Relaxed structures from a DFT study of an interstitial N2 molecule in amorphous In-Ga-Zn oxide (In:Ga:Zn = 2:2:1)

They can include metastable forms and reference structures, such as a clean host or a free molecule. Learned potentials proposed many of the starting structures, and made any amorphous part.

A periodic cell (Ga28In28N2O98Zn14), relaxed in r2SCAN:
170
Lattice="12.8371 0 0 0 12.8371 0 0 0 12.8371" pbc="T T T"
O 6.223 1.542 0.166
Ga 7.832 0.659 0.338
O 6.764 9.494 0.259
O 4.663 11.473 0.332
O 0.255 0.09 0.409
O 9.239 1.76 0.59
O 2.533 4.968 0.64
Ga 11.172 8.735 0.601
Ga 11.569 11.891 0.55
In 5.695 3.541 0.655
O 6.699 6.634 0.653
Ga 1.304 9.946 0.821
In 1.036 6.411 1.043
O 9.373 8.791 1.014
Ga 2.547 3.134 1.099
O 9.313 4.978 1.188
O 12.301 10.194 1.241
In 8.337 10.708 1.215
O 1.996 8.339 1.271
O 12.491 4.65 1.424
O 3.218 0.824 1.479
In 5.334 7.971 1.476
O 11.933 7.37 1.585
Ga 7.707 5.65 1.827
O 2.136 11.261 1.824
O 10.247 11.968 1.8
Ga 1.406 0.335 1.876
Zn 10.909 5.758 1.884
O 7.412 12.494 1.884
Ga 3.978 11.164 2.03
In 9.268 3.017 2.207
O 7.059 3.92 2.155
O 1.389 2.341 2.338
O 4.196 3.402 2.329
O 11.228 2.357 2.537
O 4.479 9.47 2.711
Ga 12.742 3.34 2.765
O 4.181 6.671 2.756
O 7.57 9.684 2.896
In 4.372 1.329 3.151
O 1.216 6.554 3.18
Zn 12.35 10.686 3.201
O 0.229 12.757 3.242
In 10.842 0.445 3.334
O 7.725 6.72 3.27
In 2.664 8.164 3.258
In 9.037 8.288 3.314
Ga 4.094 4.954 3.409
O 4.767 12.045 3.459
Ga 7.443 0.254 3.63
O 10.872 9.216 3.611
O 8.956 1.322 3.727
O 6.295 1.75 3.779
O 10.507 6.339 3.802
In 12.298 7.639 3.894
O 0.81 9.396 3.894
Ga 6.858 3.52 4.123
O 8.732 3.98 4.077
In 6.083 10.258 4.201
O 5.651 4.86 4.425
O 12.67 4.015 4.478
O 2.771 4.414 4.564
O 11.31 11.64 4.633
Zn 1.163 5.451 4.828
Zn 6.546 6.542 4.798
O 7.428 11.759 4.878
O 3.43 1.193 4.964
Ga 9.76 5.255 5.102
O 5.907 8.272 5.14
O 2.854 8.63 5.276
Ga 10.489 10.079 5.315
In 0.35 0.06 5.374
O 11.268 1.321 5.426
Zn 9.106 2.359 5.466
O 9.067 8.797 5.498
O 0.362 6.956 5.686
Ga 1.3 9.673 5.686
O 1.863 11.534 5.803
In 2.736 2.878 5.938
Ga 12.155 2.976 5.956
O 7.082 3.1 6.024
In 3.935 12.319 5.984
O 0.918 1.931 6.113
O 10.355 3.807 6.14
O 8.12 5.96 6.097
Ga 4.462 8.748 6.114
O 4.896 10.541 6.054
O 12.027 9.432 6.233
N 4.265 6.186 6.377
N 3.173 6.245 6.455
Ga 10.538 0.192 6.777
O 8.716 0.928 6.79
O 10.624 6.471 6.802
Ga 9.065 7.496 6.756
O 9.787 11.251 6.751
O 5.853 0.078 6.965
Ga 6.125 1.841 7.015
In 7.69 11.783 7.037
O 4.375 2.421 7.376
O 12.373 12.266 7.358
In 12.435 7.623 7.465
O 12.532 3.801 7.64
In 7.434 4.528 7.61
O 1.458 9.602 7.569
O 2.52 4.148 7.69
Zn 11.343 10.479 7.835
O 4.239 8.471 7.921
O 6.79 10.115 8.045
Zn 1.427 11.552 7.971
In 10.8 4.773 8.158
O 3.403 12.126 8.195
O 10.835 1.298 8.293
Ga 4.235 4.046 8.396
O 5.653 5.224 8.453
O 8.742 7.784 8.505
O 6.86 2.543 8.579
Ga 2.494 8.501 8.614
Ga 1.127 3.445 8.714
O 1.311 7.137 8.741
In 4.762 10.438 8.661
O 9.044 4.002 8.782
In 8.861 1.68 8.853
O 11.672 8.926 8.986
Ga 11.906 0.136 9.281
In 3.576 1.141 9.333
O 1.533 1.763 9.329
Ga 7.559 9.005 9.264
O 8.268 12.307 9.254
O 11.671 6.222 9.426
O 10.825 11.445 9.491
O 0.62 11.864 9.806
Zn 5.377 6.58 9.892
O 4.14 3.236 10.024
O 3.114 9.539 10.013
In 10.28 7.722 10.127
O 1.073 4.503 10.232
Ga 0.539 6.275 10.187
O 6.498 7.988 10.379
O 5.362 0.848 10.489
O 5.582 10.855 10.517
Zn 6.784 12.364 10.457
O 3.705 6.203 10.636
O 8.789 9.534 10.583
In 6.428 2.671 10.651
In 12.242 10.184 10.71
Ga 9.335 11.362 10.666
Zn 2.344 11.145 10.778
O 11.726 1.072 10.902
O 8.384 1.792 10.852
O 2.8 0.138 11.191
In 0.901 1.065 11.386
In 2.876 4.431 11.408
O 9.094 6.588 11.395
Zn 2.914 7.801 11.577
Zn 10.166 2.014 11.677
O 10.714 3.861 11.663
O 11.512 8.449 11.682
O 1.181 6.887 11.773
O 6.933 4.227 11.898
Zn 8.992 4.733 11.909
O 1.164 10.127 11.872
O 10.749 11.132 11.98
Ga 5.29 10.06 12.11
O 8.089 11.975 12.092
In 7.81 7.96 12.157
O 1.242 2.848 12.411
Zn 12.388 3.755 12.449
In 4.381 0.629 12.487
O 3.914 2.857 12.587
O 4.313 8.59 12.572

A periodic cell (Ga28In28N2O98Zn14), relaxed in HSE06:
170
Lattice="12.8371 0 0 0 12.8371 0 0 0 12.8371" pbc="T T T"
O 6.207 1.519 0.181
Ga 7.824 0.653 0.348
O 6.764 9.498 0.258
O 4.637 11.475 0.309
O 0.255 0.094 0.407
Ga 11.576 11.887 0.543
O 9.21 1.776 0.588
O 2.511 4.965 0.63
Ga 11.167 8.73 0.602
In 5.698 3.512 0.662
O 6.714 6.666 0.681
Ga 1.293 9.942 0.816
In 1.032 6.415 1.044
O 9.375 8.811 1.023
Ga 2.545 3.14 1.099
O 9.309 4.977 1.208
O 12.294 10.189 1.237
In 8.335 10.707 1.212
O 1.99 8.34 1.272
O 12.492 4.65 1.437
In 5.288 7.95 1.45
O 3.214 0.822 1.488
O 11.931 7.367 1.577
Ga 7.706 5.656 1.839
O 2.13 11.258 1.81
O 10.268 11.981 1.797
Ga 1.401 0.334 1.873
Zn 10.913 5.756 1.904
O 7.44 12.489 1.89
Ga 3.969 11.157 2.007
O 7.047 3.934 2.149
In 9.263 3.013 2.206
O 1.38 2.34 2.318
O 4.191 3.399 2.334
O 11.217 2.362 2.549
O 4.163 6.661 2.74
O 4.474 9.461 2.679
Ga 12.739 3.332 2.765
O 7.59 9.715 2.908
In 4.379 1.31 3.147
O 1.208 6.567 3.175
In 2.66 8.159 3.25
Zn 12.335 10.68 3.198
O 0.232 12.763 3.249
In 10.845 0.446 3.33
O 7.787 6.708 3.291
In 9.032 8.315 3.32
Ga 4.103 4.949 3.415
O 4.792 12.045 3.395
Ga 7.45 0.257 3.63
O 10.873 9.198 3.623
O 8.965 1.317 3.727
O 6.301 1.754 3.75
O 10.54 6.318 3.819
In 12.301 7.639 3.907
O 0.803 9.4 3.899
Ga 6.85 3.517 4.119
O 8.719 3.961 4.069
In 6.075 10.283 4.17
O 5.671 4.881 4.408
O 12.704 3.993 4.478
O 2.798 4.43 4.597
O 11.301 11.64 4.623
Zn 1.165 5.453 4.817
Zn 6.568 6.564 4.794
O 7.408 11.775 4.883
O 3.487 1.194 4.981
Ga 9.738 5.239 5.073
O 5.903 8.289 5.12
O 2.862 8.64 5.251
Ga 10.489 10.08 5.32
In 0.335 0.051 5.375
O 11.267 1.318 5.438
Zn 9.121 2.353 5.466
O 9.081 8.788 5.503
O 0.371 6.965 5.686
Ga 1.324 9.69 5.669
O 1.865 11.553 5.814
In 2.741 2.867 5.929
Ga 12.167 2.969 5.951
O 7.064 3.099 6.024
O 4.889 10.57 5.979
In 3.939 12.338 6.038
O 0.931 1.917 6.088
O 10.373 3.823 6.114
O 8.151 5.954 6.105
Ga 4.467 8.786 6.088
O 12.011 9.438 6.238
N 4.286 6.189 6.398
N 3.207 6.275 6.518
O 9.774 11.257 6.744
Ga 10.534 0.188 6.788
O 8.714 0.932 6.797
O 10.658 6.497 6.849
Ga 9.095 7.491 6.763
O 5.862 0.079 6.988
Ga 6.125 1.84 7.029
In 7.684 11.783 7.035
O 12.36 12.266 7.349
O 4.373 2.4 7.387
In 12.447 7.652 7.454
O 1.441 9.602 7.545
O 12.527 3.768 7.648
In 7.439 4.516 7.599
O 2.531 4.126 7.677
Zn 11.33 10.474 7.838
O 4.215 8.525 7.889
Zn 1.414 11.553 7.962
In 10.817 4.784 8.14
O 6.77 10.124 8.052
O 3.414 12.122 8.212
O 10.82 1.272 8.311
Ga 4.239 4.022 8.396
O 5.663 5.195 8.449
O 8.747 7.801 8.502
O 6.863 2.548 8.585
Ga 2.481 8.523 8.598
Ga 1.138 3.442 8.709
O 9.063 3.995 8.728
In 4.755 10.434 8.697
In 8.857 1.679 8.847
O 1.296 7.165 8.752
O 11.669 8.914 8.993
Ga 11.893 0.119 9.294
O 1.544 1.765 9.333
Ga 7.551 9.004 9.259
O 8.265 12.304 9.26
In 3.572 1.14 9.352
O 11.659 6.191 9.469
O 10.818 11.43 9.492
O 0.607 11.848 9.79
Zn 5.412 6.523 9.921
O 4.134 3.228 10.027
O 3.099 9.552 9.999
In 10.277 7.705 10.123
O 1.107 4.515 10.21
Ga 0.537 6.272 10.186
O 6.506 7.969 10.37
O 5.355 0.854 10.502
O 5.592 10.847 10.525
Zn 6.783 12.368 10.464
In 6.433 2.663 10.65
O 8.772 9.534 10.581
O 3.732 6.176 10.666
In 12.223 10.174 10.71
Ga 9.326 11.354 10.665
O 8.382 1.797 10.834
Zn 2.312 11.15 10.781
O 11.735 1.067 10.904
O 2.787 0.146 11.194
In 0.897 1.08 11.387
In 2.876 4.42 11.41
O 9.077 6.602 11.397
Zn 2.922 7.768 11.569
Zn 10.157 2.013 11.674
O 10.709 3.851 11.692
O 11.482 8.457 11.679
O 1.175 6.882 11.774
O 6.903 4.212 11.902
Zn 9.008 4.754 11.934
O 1.134 10.136 11.873
O 10.753 11.147 11.968
Ga 5.293 10.065 12.118
O 8.093 11.981 12.098
In 7.799 7.973 12.151
O 1.239 2.852 12.399
In 4.363 0.633 12.492
Zn 12.385 3.76 12.475
O 3.913 2.859 12.597
O 4.313 8.591 12.555
